Relaxed structures from a DFT study of Si on C's site near the interface of SiO2 on 4H-SiC(11-20)

They can include metastable forms and reference structures, such as a clean host or a free molecule. Learned potentials proposed many of the starting structures, and made any amorphous part.

A periodic cell (C79H4O57Si107, charge +2, net moment 2 μB), relaxed in HSE06:
247
Lattice="10.6618 0 0 0 10.0772 0 0.455 0.5969 26.1351" pbc="T T T"
C 8.106 2.117 0.519
Si 2.806 0.16 0.591
C 2.831 2.079 0.574
Si 6.344 7.623 0.647
C 6.416 9.523 0.59
Si 8.115 0.217 0.69
Si 1.031 2.644 0.734
Si 4.577 5.192 0.705
C 4.553 7.08 0.653
C 10.055 7.226 0.733
C 1.084 9.511 0.7
Si 6.335 2.732 0.75
C 0.938 4.538 0.766
C 6.34 4.601 0.812
Si 9.925 5.358 0.771
Si 1.179 7.669 0.869
Si 0.122 0.182 2.142
Si 5.447 0.155 2.124
Si 9.021 2.735 2.109
C 5.463 2.041 2.246
C 0.123 2.058 2.237
Si 3.703 2.675 2.158
C 3.687 4.557 2.231
C 7.275 7.112 2.214
Si 3.723 7.716 2.23
Si 9.049 7.772 2.213
C 3.674 9.621 2.177
C 9.018 9.662 2.215
C 9.03 4.623 2.261
Si 1.919 5.171 2.26
Si 7.253 5.228 2.292
C 1.987 7.04 2.361
Si 2.815 0.187 3.713
Si 8.099 0.205 3.706
C 2.799 2.071 3.731
C 8.132 2.089 3.704
Si 1.023 2.707 3.743
Si 6.382 7.727 3.746
C 1.04 9.606 3.701
C 6.353 9.613 3.694
Si 6.351 2.691 3.758
C 1.018 4.566 3.792
C 6.351 4.578 3.804
Si 4.583 5.207 3.759
Si 9.909 5.213 3.79
C 4.614 7.105 3.765
C 9.916 7.116 3.777
Si 1.034 7.701 3.806
Si 10.657 0.298 5.032
Si 5.511 0.174 5.253
C 0.111 2.118 5.281
C 5.478 2.06 5.306
Si 3.712 2.709 5.258
Si 8.986 2.719 5.27
C 3.707 4.576 5.305
C 9.005 4.582 5.316
Si 1.93 5.155 5.303
Si 7.232 5.215 5.326
C 1.944 7.035 5.31
C 7.248 7.111 5.304
Si 3.711 7.704 5.3
Si 9.022 7.713 5.302
C 3.723 9.609 5.256
C 8.976 9.622 5.279
Si 8.123 0.194 6.838
Si 3.096 0.296 6.827
C 2.843 2.12 6.83
C 8.132 2.078 6.836
C 4.587 7.102 6.842
Si 6.364 7.727 6.843
C 6.355 9.62 6.828
Si 1.019 2.679 6.861
Si 6.349 2.695 6.853
C 1.024 4.564 6.873
C 6.354 4.581 6.866
Si 4.583 5.204 6.854
Si 9.874 5.159 6.862
C 9.867 7.037 6.855
Si 1.03 7.398 6.882
Si 1.012 9.561 6.851
C 5.473 2.062 8.399
C 10.769 2.122 8.448
Si 3.707 2.709 8.405
Si 8.979 2.715 8.403
C 3.71 4.574 8.402
C 9.006 4.579 8.408
Si 1.933 5.154 8.444
Si 7.233 5.214 8.406
C 1.944 7.03 8.449
C 7.244 7.109 8.386
Si 3.705 7.703 8.383
Si 9.021 7.706 8.403
C 3.712 9.608 8.405
C 8.974 9.613 8.398
Si 5.505 10.253 8.399
Si 10.642 0.3 8.665
C 2.789 2.069 9.909
C 8.115 2.064 9.94
C 6.361 4.581 9.944
Si 9.912 5.206 9.942
C 4.593 7.102 9.911
C 9.921 7.103 9.929
Si 6.366 7.721 9.934
C 6.339 9.611 9.941
Si 2.802 10.263 9.947
Si 1.021 2.713 10.002
Si 6.341 2.696 9.96
C 1.027 4.577 9.972
Si 4.589 5.21 9.95
Si 1.03 7.706 9.957
C 1.023 9.615 9.985
Si 8.091 10.255 9.972
Si 3.705 7.715 11.449
C 5.443 2.07 11.491
C 10.771 2.079 11.534
Si 3.67 2.689 11.459
Si 9 2.698 11.488
C 3.697 4.568 11.473
C 9.035 4.582 11.467
Si 1.934 5.216 11.509
Si 7.257 5.21 11.484
C 1.93 7.109 11.478
C 7.281 7.107 11.452
Si 9.05 7.731 11.482
C 3.675 9.607 11.469
C 9.007 9.623 11.472
Si 5.436 10.259 11.485
Si 10.774 10.266 11.552
C 2.734 2.039 12.924
C 4.65 7.041 12.908
C 8.084 2.05 13.007
C 6.379 4.574 13.027
Si 4.599 5.163 13.027
Si 9.951 5.235 12.991
C 9.956 7.118 13.012
Si 1.075 7.742 13.041
Si 6.384 7.741 12.972
C 1.003 9.62 13.044
C 6.302 9.633 13
Si 2.767 10.239 13.016
Si 8.077 10.233 13.018
Si 1.019 2.732 13.095
Si 6.329 2.693 13.058
C 1.082 4.626 13.066
Si 3.86 7.687 14.414
Si 3.571 2.601 14.454
Si 8.977 2.739 14.461
C 9.036 4.616 14.487
Si 7.287 5.306 14.511
C 2.079 7.211 14.546
C 7.261 7.165 14.509
Si 9.02 7.703 14.546
C 3.713 9.529 14.503
C 8.986 9.56 14.485
C 5.357 2.046 14.579
C 10.723 2.044 14.613
C 3.725 4.502 14.598
Si 1.996 5.333 14.623
Si 5.443 10.227 14.601
Si 10.693 10.225 14.55
H 8.49 9.933 15.39
H 2.866 2.082 15.641
O 4.762 7.27 15.737
O 0.959 5.06 15.835
O 3.054 9.484 15.802
O 6.204 9.468 15.837
O 5.465 2.695 15.87
O 6.43 5.008 15.861
Si 10.017 5.317 15.932
O 9.703 6.925 15.855
O 0.56 9.464 15.884
O 8.454 2.344 15.972
O 0.331 2.446 15.992
Si 4.987 4.286 16.008
Si 6.295 7.824 15.99
Si 1.786 8.41 15.986
Si 9.682 2.811 16.959
O 9.595 4.429 17.225
O 4.349 4.611 17.432
O 6.942 7.489 17.432
O 1.665 7.604 17.36
O 9.691 2.064 18.347
Si 7.157 8.125 18.925
Si 4.539 4.273 18.997
Si 1.718 7.791 18.965
O 8.596 8.877 18.972
O 5.841 9.043 19.142
O 3.293 8.03 19.235
O 4.008 2.797 19.274
O 0.614 8.915 19.345
O 6.102 4.333 19.365
O 3.7 10.425 19.622
O 1.379 6.472 19.845
Si 9.31 2.111 19.915
O 3.713 5.302 19.894
Si 4.396 9.02 19.86
Si 9.823 9.209 19.996
O 7.761 2.461 20.129
O 7.197 7.083 20.147
Si 3.3 1.743 20.238
O 1.714 2.009 20.244
O 9.675 0.659 20.465
Si 6.875 3.699 20.638
O 10.161 3.2 20.74
Si 2.445 5.703 20.8
Si 0.987 2.984 21.303
O 7.739 4.865 21.326
O 1.726 4.41 21.423
O 9.718 8.401 21.383
O 4.593 8.648 21.418
Si 7.172 6.346 21.582
O 3.721 1.79 21.795
O 5.824 3.238 21.752
O 3.014 6.61 22.021
O 5.655 6.354 22.156
Si 4.408 7.36 22.371
Si 5.005 2.208 22.652
O 8.099 6.999 22.736
O 1.014 2.299 22.785
Si 8.983 8.344 22.805
O 5.9 0.924 22.99
O 7.999 9.572 23.147
Si 7.193 0.66 23.909
O 8.086 2.016 23.944
O 4.415 7.874 23.905
O 4.543 2.9 24.032
O 10.128 8.261 23.96
O 10.048 3.774 24.062
Si 0.862 3.129 24.15
O 2.222 4.02 24.359
O 7.593 4.551 24.447
Si 8.65 3.301 24.734
Si 3.647 3.668 25.102
Si 3.966 8.343 25.36
Si 10.307 8.969 25.381
O 6.488 10.473 25.381
O 4.321 5.09 25.536
Si 7.773 5.792 25.496
O 7.453 7.412 25.471
O 0.982 9.938 25.505
O 3.882 9.98 25.477
O 9.17 10.11 25.533
O 0.766 2.444 25.628
H 6.012 2.881 25.73
O 9.379 5.649 25.684
O 2.483 7.734 25.704
H 1.912 5.531 26.026

A periodic cell (C79H4O57Si107, charge +3, net moment 3 μB), relaxed in HSE06:
247
Lattice="10.6618 0 0 0 10.0772 0 0.455 0.5969 26.1351" pbc="T T T"
C 8.116 2.112 0.516
Si 2.819 0.153 0.577
C 2.842 2.072 0.568
C 4.564 7.072 0.646
Si 6.354 7.618 0.638
C 6.429 9.517 0.58
Si 8.127 0.213 0.68
Si 1.043 2.639 0.729
Si 6.345 2.726 0.744
Si 4.587 5.186 0.697
C 10.066 7.221 0.726
C 1.095 9.505 0.677
C 0.947 4.532 0.762
C 6.349 4.594 0.808
Si 9.935 5.353 0.764
Si 1.19 7.663 0.855
Si 5.461 0.149 2.113
Si 0.136 0.176 2.113
Si 3.714 2.668 2.148
Si 9.031 2.731 2.103
C 5.474 2.035 2.243
C 0.133 2.053 2.234
C 3.697 4.549 2.227
C 7.285 7.107 2.209
Si 3.734 7.71 2.218
Si 9.056 7.769 2.201
C 3.688 9.614 2.165
C 9.031 9.659 2.208
C 9.039 4.619 2.258
Si 1.928 5.163 2.251
Si 7.262 5.224 2.285
C 1.997 7.031 2.352
Si 2.828 0.179 3.694
Si 8.111 0.205 3.695
C 2.808 2.064 3.724
C 8.143 2.089 3.706
Si 1.035 2.693 3.739
Si 4.593 5.199 3.75
Si 6.393 7.725 3.736
C 1.05 9.602 3.664
C 6.372 9.61 3.688
Si 6.358 2.688 3.753
C 1.023 4.559 3.792
C 6.36 4.574 3.802
Si 9.915 5.21 3.782
C 4.625 7.097 3.758
C 9.923 7.114 3.773
Si 1.039 7.703 3.779
Si 10.671 0.261 4.989
Si 5.526 0.171 5.238
C 3.754 9.606 5.233
C 0.126 2.091 5.292
C 5.482 2.059 5.305
Si 3.712 2.696 5.25
Si 8.992 2.709 5.276
C 3.71 4.572 5.305
C 9.015 4.586 5.32
Si 1.938 5.149 5.292
Si 7.234 5.214 5.322
C 1.954 7.051 5.299
C 7.254 7.11 5.305
Si 3.733 7.708 5.284
Si 9.02 7.722 5.286
C 8.983 9.623 5.282
Si 3.105 0.252 6.794
C 2.826 2.095 6.826
C 8.133 2.083 6.844
Si 6.349 2.697 6.849
Si 4.583 5.208 6.848
C 4.588 7.106 6.841
Si 6.367 7.734 6.84
C 6.357 9.626 6.83
Si 8.127 0.195 6.851
Si 1.011 2.674 6.872
C 1.025 4.579 6.871
C 6.354 4.584 6.867
Si 9.878 5.168 6.862
C 9.88 7.089 6.858
Si 1.047 7.348 6.851
Si 0.989 9.604 6.87
C 5.464 2.07 8.401
Si 3.692 2.703 8.399
Si 8.981 2.723 8.409
C 3.698 4.582 8.398
C 9.003 4.6 8.41
Si 1.924 5.166 8.44
Si 7.228 5.227 8.402
C 1.933 7.082 8.44
C 7.239 7.119 8.391
Si 3.713 7.719 8.379
Si 9.009 7.74 8.417
C 3.707 9.617 8.406
C 8.935 9.633 8.439
Si 5.5 10.258 8.401
C 10.761 2.137 8.454
Si 10.642 0.275 8.646
C 2.772 2.079 9.912
Si 6.335 2.708 9.95
C 6.351 4.592 9.945
Si 4.58 5.221 9.944
Si 9.904 5.227 9.944
C 4.583 7.112 9.915
C 9.912 7.122 9.939
Si 6.358 7.736 9.935
Si 2.779 10.268 9.946
C 8.104 2.08 9.951
Si 0.999 2.725 9.998
C 1.02 4.6 9.974
Si 1.014 7.742 9.969
C 1.002 9.639 10.032
C 6.32 9.625 9.961
Si 8.075 10.262 9.977
Si 3.652 2.705 11.444
Si 3.693 7.733 11.448
C 5.422 2.079 11.491
Si 8.984 2.712 11.492
C 3.686 4.583 11.475
C 9.025 4.596 11.475
Si 1.922 5.238 11.508
Si 7.252 5.226 11.475
C 1.921 7.127 11.484
C 7.273 7.119 11.46
Si 9.043 7.752 11.491
C 3.66 9.624 11.479
C 8.995 9.642 11.492
Si 5.42 10.261 11.489
C 10.759 2.098 11.551
Si 10.772 10.275 11.564
C 2.732 2.056 12.928
C 4.64 7.062 12.915
C 8.051 2.06 13.033
Si 6.315 2.724 13
C 6.362 4.585 13.03
Si 4.589 5.19 13.012
Si 9.943 5.254 12.996
C 9.948 7.135 13.024
Si 6.38 7.746 12.979
Si 1.066 7.768 13.046
C 6.297 9.641 13.013
Si 8.075 10.237 13.03
Si 2.757 10.251 13.023
Si 0.995 2.752 13.101
C 1.076 4.646 13.072
C 0.994 9.642 13.072
Si 3.511 2.662 14.443
Si 3.86 7.7 14.428
Si 8.966 2.754 14.477
C 9.033 4.628 14.494
Si 7.291 5.308 14.51
C 7.252 7.161 14.521
C 3.709 9.565 14.529
C 8.977 9.572 14.506
C 10.713 2.059 14.621
C 3.719 4.527 14.6
Si 1.973 5.367 14.623
C 2.078 7.242 14.554
Si 9.014 7.714 14.559
Si 5.478 10.192 14.621
Si 10.686 10.237 14.571
C 5.37 2.03 14.659
H 8.486 9.941 15.415
H 2.883 2.103 15.654
O 4.758 7.257 15.747
O 5.466 2.676 15.849
O 0.953 5.082 15.841
O 3.054 9.512 15.812
O 6.434 4.954 15.857
Si 10.008 5.331 15.948
O 9.696 6.937 15.867
O 6.209 9.448 15.869
O 0.558 9.489 15.911
O 8.442 2.361 15.986
O 0.32 2.471 15.994
Si 4.955 4.346 16.011
Si 6.298 7.803 16.016
Si 1.778 8.431 16.008
Si 9.676 2.822 16.978
O 9.588 4.441 17.235
O 4.324 4.575 17.437
O 6.942 7.447 17.445
O 1.672 7.604 17.362
O 9.693 2.064 18.353
Si 7.159 8.105 18.939
Si 4.531 4.249 19.018
Si 1.721 7.78 18.977
O 8.598 8.853 18.964
O 5.841 9.026 19.127
O 3.298 8.012 19.232
O 3.998 2.773 19.27
O 6.101 4.312 19.348
O 0.615 8.903 19.343
O 3.701 10.406 19.617
O 1.379 6.457 19.844
Si 9.308 2.095 19.925
O 3.709 5.288 19.895
Si 4.401 9.002 19.86
Si 9.822 9.189 19.997
O 7.757 2.446 20.121
Si 3.293 1.718 20.244
O 1.709 1.989 20.245
O 7.192 7.069 20.159
O 9.667 0.638 20.46
Si 6.873 3.684 20.632
O 10.158 3.18 20.752
Si 2.44 5.689 20.808
Si 0.987 2.964 21.309
O 7.738 4.847 21.319
O 1.725 4.391 21.423
O 9.713 8.376 21.377
O 4.606 8.626 21.413
Si 7.171 6.326 21.593
O 5.806 3.229 21.731
O 3.72 1.766 21.797
O 3.014 6.599 22.021
O 5.652 6.326 22.159
Si 4.412 7.341 22.371
Si 5.006 2.194 22.648
O 8.099 6.981 22.743
O 1.022 2.28 22.789
Si 8.985 8.326 22.804
O 5.913 0.918 22.978
O 8.007 9.561 23.142
Si 7.203 0.652 23.9
O 8.096 2.007 23.937
O 4.427 7.862 23.901
O 4.552 2.889 24.027
O 10.134 8.245 23.953
O 10.058 3.767 24.058
Si 0.869 3.116 24.15
O 2.229 4.009 24.356
O 7.601 4.543 24.442
Si 8.659 3.293 24.727
Si 3.657 3.661 25.095
Si 3.978 8.334 25.352
Si 10.321 8.963 25.367
O 6.499 10.467 25.373
O 4.33 5.082 25.531
Si 7.783 5.785 25.488
O 7.464 7.405 25.466
O 1.003 9.922 25.479
O 3.897 9.971 25.466
O 9.189 10.108 25.527
O 0.772 2.435 25.629
H 6.02 2.871 25.727
O 9.387 5.64 25.68
O 2.496 7.721 25.698
H 1.922 5.526 26.021

A periodic cell (C159H8O114Si213, charge +2, net moment 2 μB), relaxed in HSE06:
494
Lattice="10.6618 10.0772 0 -10.6618 10.0772 0 0.455 0.5969 26.1351" pbc="T T T"
C -2.557 12.193 0.533
C 8.106 12.192 0.532
C -4.248 9.522 0.606
C 6.418 9.52 0.607
Si -7.863 10.232 0.618
Si 2.807 10.234 0.61
C -7.835 12.152 0.588
C 2.831 12.155 0.584
Si 4.573 5.186 0.725
C -6.11 7.079 0.659
C 4.552 7.076 0.663
C -0.609 7.223 0.744
Si -4.32 7.622 0.661
Si 6.344 7.621 0.664
C -9.583 9.514 0.747
C 1.083 9.509 0.718
Si -2.55 10.291 0.709
Si 8.12 10.289 0.715
Si 4.576 15.27 0.72
C -0.609 17.3 0.745
Si 1.025 2.631 0.764
C 0.935 4.529 0.782
C -4.323 4.599 0.825
Si -0.738 5.351 0.789
Si 1.031 12.723 0.753
Si -4.332 12.805 0.77
Si 6.335 12.806 0.767
C 0.938 14.615 0.781
C -4.325 14.674 0.828
Si -0.738 15.435 0.788
Si 1.178 7.664 0.885
Si 1.176 17.751 0.89
Si -1.639 2.725 2.132
Si -5.222 10.228 2.148
Si 5.455 10.228 2.147
Si -1.643 12.814 2.129
Si 0.129 0.168 2.219
C 3.685 4.549 2.245
C -3.389 7.11 2.224
C 7.274 7.107 2.224
Si -6.941 7.717 2.244
Si 3.721 7.709 2.246
Si -1.615 7.769 2.229
C -6.991 9.617 2.193
C 3.676 9.618 2.191
C -1.648 9.662 2.23
C 9.019 9.656 2.229
Si 0.12 10.259 2.162
Si -6.967 12.741 2.183
Si 3.705 12.753 2.172
C 3.687 14.634 2.241
Si -1.612 17.85 2.231
C 0.119 2.049 2.258
C -1.633 4.618 2.272
Si -3.409 5.225 2.308
Si 1.912 5.153 2.284
C -5.201 12.114 2.259
C 0.124 12.139 2.252
C 5.464 12.115 2.258
C -1.632 14.7 2.274
Si -3.411 15.302 2.31
Si 1.918 15.254 2.28
C 1.985 7.03 2.373
C 1.987 17.117 2.374
C -4.322 9.614 3.718
C 1.039 9.605 3.716
C 6.37 9.613 3.709
Si -7.861 10.241 3.745
Si -2.576 10.282 3.726
Si 2.814 10.266 3.725
C -7.866 12.13 3.74
C -2.532 12.17 3.718
C 2.796 12.152 3.739
C 8.136 12.159 3.716
Si 1.011 2.661 3.786
C 1.013 4.539 3.809
C -4.312 4.574 3.813
Si -0.751 5.197 3.805
Si 4.58 5.192 3.779
C -6.048 7.105 3.773
C -0.745 7.108 3.785
C 4.616 7.096 3.775
Si -4.284 7.729 3.76
Si 1.034 7.696 3.818
Si 6.385 7.728 3.76
C -9.633 9.609 3.763
Si 8.141 10.271 3.751
Si -4.32 12.762 3.779
Si 1.024 12.801 3.761
Si 6.359 12.763 3.771
C -4.311 14.651 3.817
C 1.022 14.662 3.813
Si -0.752 15.304 3.803
Si 4.583 15.289 3.772
C -0.745 17.198 3.785
Si 1.038 17.8 3.822
Si -0.011 10.381 5.047
Si 0.137 0.163 5.307
C 0.129 2.051 5.325
Si -1.646 2.676 5.285
C -1.65 4.557 5.323
C 3.701 4.55 5.318
Si 1.929 5.14 5.314
Si -3.421 5.202 5.333
C 1.947 7.025 5.313
C -3.409 7.103 5.309
C 7.252 7.112 5.312
Si -6.959 7.726 5.307
Si -1.639 7.71 5.31
Si 3.711 7.699 5.307
C -6.974 9.612 5.292
C -1.688 9.621 5.286
C 3.725 9.607 5.261
C 9.015 9.625 5.3
Si -5.203 10.242 5.282
Si 5.517 10.252 5.26
C -5.193 12.131 5.316
C 5.471 12.14 5.311
C 0.109 12.202 5.288
Si -6.973 12.742 5.291
Si -1.675 12.813 5.284
Si 3.707 12.802 5.265
C -1.649 14.681 5.332
C 3.694 14.673 5.312
Si -3.427 15.296 5.337
Si 1.917 15.293 5.336
Si -1.635 17.813 5.316
C 1.924 17.181 5.351
C -6.072 7.107 6.843
C 4.587 7.094 6.844
Si -4.299 7.726 6.845
Si 6.364 7.726 6.845
C -4.31 9.616 6.831
C 6.355 9.619 6.831
Si -7.863 10.239 6.837
Si 8.14 10.248 6.842
Si -2.553 10.272 6.84
Si 3.101 10.378 6.829
C -7.864 12.131 6.834
C 8.127 12.139 6.839
C -2.532 12.159 6.838
C 2.839 12.202 6.832
Si 1.018 2.668 6.865
C -4.307 4.577 6.868
C 1.024 4.565 6.875
Si -0.783 5.146 6.865
Si 4.579 5.191 6.857
C -0.793 7.031 6.857
Si 1.034 7.387 6.884
C -9.641 9.615 6.851
Si 1.019 9.554 6.853
Si -4.321 12.767 6.856
Si 1.018 12.774 6.863
Si 6.357 12.768 6.856
C -4.308 14.655 6.869
C 1.025 14.652 6.874
Si -0.754 15.3 6.864
Si 4.585 15.294 6.856
C -0.745 17.189 6.855
Si 1.032 17.809 6.871
C 0.127 2.058 8.409
Si -1.65 2.673 8.395
C 3.705 4.549 8.396
C -1.648 4.555 8.406
Si 1.933 5.139 8.44
Si -3.418 5.202 8.404
C -3.413 7.101 8.385
C 7.249 7.111 8.382
Si -6.964 7.727 8.38
Si -1.64 7.703 8.4
Si 3.707 7.698 8.381
C -6.978 9.613 8.378
C -1.689 9.613 8.395
C 3.713 9.608 8.404
C 9.015 9.619 8.383
Si -5.206 10.243 8.379
Si 5.512 10.254 8.398
C -5.197 12.134 8.395
C 5.466 12.144 8.399
C 0.105 12.207 8.445
Si -6.976 12.744 8.379
Si -1.681 12.81 8.393
Si 3.702 12.804 8.402
C -1.647 14.679 8.395
C 3.696 14.673 8.398
Si -3.424 15.297 8.401
Si 1.918 15.297 8.411
C 1.921 17.185 8.401
Si -1.634 17.809 8.392
Si 0.133 20.321 8.394
C 1.948 7.021 8.45
Si -0.025 10.384 8.656
C -4.302 4.578 9.941
Si -0.746 5.192 9.932
Si 4.586 5.197 9.936
C -6.07 7.103 9.906
C -0.739 7.096 9.925
C 4.596 7.095 9.905
Si -4.298 7.723 9.924
Si 1.03 7.702 9.948
Si 6.372 7.724 9.924
C -9.649 9.621 9.935
C -4.333 9.614 9.925
C 6.357 9.614 9.932
Si -7.871 10.24 9.923
Si 8.136 10.246 9.929
Si 2.802 10.265 9.939
C -7.873 12.129 9.906
C -2.547 12.147 9.93
C 8.12 12.136 9.932
C 2.787 12.151 9.905
Si -4.328 12.769 9.944
C -4.3 14.655 9.938
Si -0.747 15.3 9.932
Si 4.588 15.293 9.941
C -0.738 17.188 9.924
Si 1.034 17.81 9.939
Si 1.01 2.67 9.964
C 1.024 4.552 9.961
C 1.022 9.616 9.976
Si -2.582 10.256 9.958
Si 1.024 12.81 9.988
Si 6.351 12.768 9.953
C 1.033 14.677 9.953
C -3.38 7.106 11.446
C 7.283 7.105 11.446
Si -6.957 7.718 11.438
Si 3.706 7.711 11.436
Si -6.997 12.756 11.441
Si 3.673 12.767 11.45
C 0.109 2.074 11.52
Si -1.659 2.688 11.474
C -1.628 4.577 11.461
C 3.696 4.561 11.465
Si -3.404 5.208 11.475
Si 1.93 5.202 11.491
C 1.93 7.102 11.47
Si -1.612 7.73 11.471
C -6.988 9.605 11.46
C -1.656 9.625 11.46
C 3.679 9.606 11.459
C 9.009 9.621 11.46
Si -5.23 10.255 11.468
Si 0.111 10.269 11.536
Si 5.446 10.256 11.467
C -5.219 12.145 11.484
C 5.444 12.146 11.485
C 0.111 12.163 11.523
Si -1.663 12.778 11.475
C 3.697 14.646 11.467
C -1.626 14.661 11.458
Si -3.405 15.287 11.473
Si 1.935 15.302 11.493
C 1.932 17.189 11.466
Si -1.609 17.814 11.467
Si 0.122 20.332 11.483
C -6.01 7.039 12.902
C 4.651 7.038 12.9
C -7.929 12.114 12.916
C 2.734 12.115 12.916
C -4.283 4.573 13.022
Si -0.711 5.23 12.978
Si 4.598 5.159 13.012
C -0.706 7.116 13.005
Si -4.278 7.741 12.961
Si 1.076 7.74 13.028
Si 6.385 7.741 12.96
C -4.36 9.633 12.99
C 1.004 9.62 13.033
C 6.304 9.632 12.991
Si -7.9 10.235 12.997
Si -2.585 10.232 13.004
Si 2.77 10.237 13.003
Si 8.084 10.229 12.994
C -2.578 12.127 12.998
C 8.083 12.126 12.998
Si -4.334 12.768 13.043
Si 6.331 12.767 13.047
C -4.283 14.65 13.02
Si 4.6 15.24 13.016
Si -0.71 15.314 12.977
C -0.705 17.194 13.004
Si 1.075 17.825 13.021
C 0.998 19.699 13.013
Si 1.015 2.723 13.072
C 1.081 4.622 13.057
Si 1.02 12.811 13.082
C 1.082 14.704 13.054
Si -1.684 2.734 14.448
Si -6.803 7.688 14.402
Si 3.861 7.685 14.402
Si -7.093 12.675 14.439
Si 3.571 12.678 14.443
Si -1.685 12.816 14.449
C -1.626 4.614 14.48
Si -3.376 5.305 14.502
C -3.4 7.165 14.503
C 2.079 7.21 14.538
C 7.262 7.165 14.502
Si -1.642 7.702 14.533
C -6.95 9.53 14.49
C 3.716 9.527 14.492
C -1.675 9.56 14.474
C 8.987 9.56 14.469
Si 0.032 10.224 14.536
Si 10.695 10.222 14.516
C -1.626 14.693 14.477
Si -3.376 15.383 14.5
C 2.078 17.289 14.535
Si -1.64 17.782 14.53
C 0.06 2.042 14.596
C 3.725 4.5 14.59
Si 1.995 5.328 14.606
Si -5.221 10.226 14.585
Si 5.446 10.226 14.585
C -5.305 12.123 14.568
C 0.061 12.121 14.604
C 5.357 12.123 14.569
C 3.724 14.579 14.591
Si 1.995 15.412 14.607
H -2.172 9.933 15.377
H 8.494 9.936 15.373
H -7.788 12.162 15.635
H 2.87 12.161 15.633
O -5.902 7.272 15.731
O 4.762 7.271 15.731
O 0.961 5.063 15.827
O -0.959 6.925 15.848
O -7.605 9.483 15.795
O -4.461 9.471 15.828
O 3.055 9.485 15.793
O 6.202 9.47 15.83
O 0.959 15.139 15.825
O -0.961 17.004 15.847
O -4.232 5.011 15.857
Si -0.644 5.317 15.918
O 0.56 9.464 15.874
O -5.189 12.772 15.861
O 5.469 12.773 15.863
O -4.232 15.088 15.855
Si -0.645 15.397 15.916
O 0.561 19.545 15.86
O 0.335 2.443 15.979
Si -4.369 7.827 15.977
Si 6.296 7.826 15.977
Si 1.787 8.41 15.972
O -2.208 12.423 15.964
O 8.457 12.421 15.966
O 0.331 12.521 15.986
Si -5.673 14.359 15.994
Si 4.988 14.362 15.995
Si 1.784 18.491 15.967
Si -0.973 2.812 16.944
Si -0.98 12.894 16.946
O -1.06 4.43 17.216
O -1.063 14.511 17.214
O 4.357 4.602 17.426
O -3.726 7.497 17.428
O 6.939 7.496 17.428
O 1.668 7.615 17.355
O 4.353 14.683 17.426
O 1.661 17.696 17.352
O -0.963 2.075 18.34
O -0.979 12.156 18.342
Si -3.51 8.127 18.921
Si 7.157 8.125 18.921
Si 1.717 7.797 18.958
O -2.07 8.877 18.978
O 8.595 8.879 18.979
Si -6.119 14.355 18.991
Si 4.539 14.358 18.991
Si 1.715 17.878 18.954
O -4.822 9.049 19.146
O 5.842 9.044 19.149
O -7.373 8.044 19.232
O 3.289 8.044 19.239
O 0.609 8.916 19.345
O -6.661 12.887 19.288
O 3.996 12.89 19.287
O 0.611 18.998 19.345
O -4.557 14.409 19.369
O 6.101 14.411 19.367
O -6.954 10.437 19.627
O 3.713 10.438 19.623
O 1.383 6.477 19.839
O 1.381 16.558 19.836
Si -1.344 2.123 19.906
O 3.721 5.319 19.881
Si -6.268 9.027 19.862
Si 4.397 9.027 19.865
Si -1.35 12.198 19.911
O 3.719 15.399 19.882
Si -0.841 9.214 19.999
Si -0.839 19.294 20.001
O -3.474 7.084 20.144
O 7.198 7.08 20.142
O -2.899 12.546 20.14
O 7.768 12.552 20.124
Si 3.303 11.826 20.249
O 1.714 2.005 20.259
Si -7.36 11.826 20.251
O 1.715 12.078 20.259
O -0.987 10.744 20.456
O 9.674 10.747 20.459
Si -3.789 13.781 20.648
Si 6.875 13.781 20.641
O -0.494 3.209 20.737
O -0.495 13.283 20.738
Si 2.453 5.71 20.792
Si 2.449 15.79 20.79
Si 0.99 2.99 21.311
O -2.929 4.874 21.329
Si 0.99 13.066 21.309
O -2.926 14.948 21.333
O 1.738 4.413 21.412
O -0.943 8.417 21.392
O -6.075 8.654 21.421
O 4.589 8.658 21.424
O 1.735 14.49 21.408
O -0.937 18.497 21.393
Si -3.495 6.356 21.584
Si -3.486 16.433 21.585
O -6.937 11.868 21.806
O 3.728 11.866 21.804
O -4.844 13.322 21.758
O 5.826 13.311 21.752
O 3.019 6.615 22.015
O 3.012 16.693 22.016
O -5.011 6.365 22.162
O 5.659 6.369 22.16
Si -6.261 7.369 22.38
Si 4.407 7.369 22.38
O -2.563 7.011 22.731
Si -5.656 12.291 22.669
Si 5.01 12.287 22.666
O -2.553 17.087 22.731
O 1.014 2.313 22.793
Si -1.679 8.355 22.816
O 1.015 12.391 22.792
Si -1.672 18.434 22.818
O -4.756 11.01 23
O 5.906 11.007 23.007
O -2.664 9.582 23.152
O 7.997 9.58 23.151
O -6.263 7.883 23.911
O 4.405 7.878 23.913
Si -3.467 10.743 23.928
Si 7.199 10.74 23.933
O -0.536 8.269 23.969
O -2.574 12.098 23.956
O 8.087 12.098 23.954
O -6.122 12.981 24.044
O 4.541 12.986 24.036
O -0.53 18.353 23.972
O -0.615 3.775 24.072
O -0.616 13.851 24.072
Si 0.863 3.135 24.169
Si 0.862 13.213 24.166
O 2.225 4.022 24.363
O 2.224 14.1 24.364
O -3.065 4.554 24.458
O -3.068 14.632 24.458
Si -2.01 3.301 24.758
Si -2.012 13.381 24.758
Si 3.643 3.664 25.125
Si 3.647 13.746 25.118
Si -6.703 8.347 25.376
Si 3.964 8.34 25.377
Si -0.357 8.969 25.4
O -4.175 10.473 25.392
O 6.487 10.471 25.396
Si -0.357 19.053 25.406
O 4.321 5.088 25.548
Si -2.888 5.79 25.515
O -3.21 7.41 25.48
O 7.449 7.407 25.481
O 0.978 9.939 25.52
O -6.789 9.983 25.49
O 3.879 9.978 25.488
O -1.498 10.109 25.544
O 9.154 10.107 25.54
O 4.322 15.168 25.544
Si -2.891 15.866 25.518
O 0.97 20.025 25.543
O 0.767 2.447 25.639
O 0.769 12.525 25.638
O -1.282 5.649 25.695
O 2.479 7.734 25.713
H -4.647 12.96 25.743
H 6.013 12.963 25.743
O -1.285 15.721 25.699
O 2.475 17.817 25.715
H 1.913 5.522 26.044
H 1.914 15.612 26.043
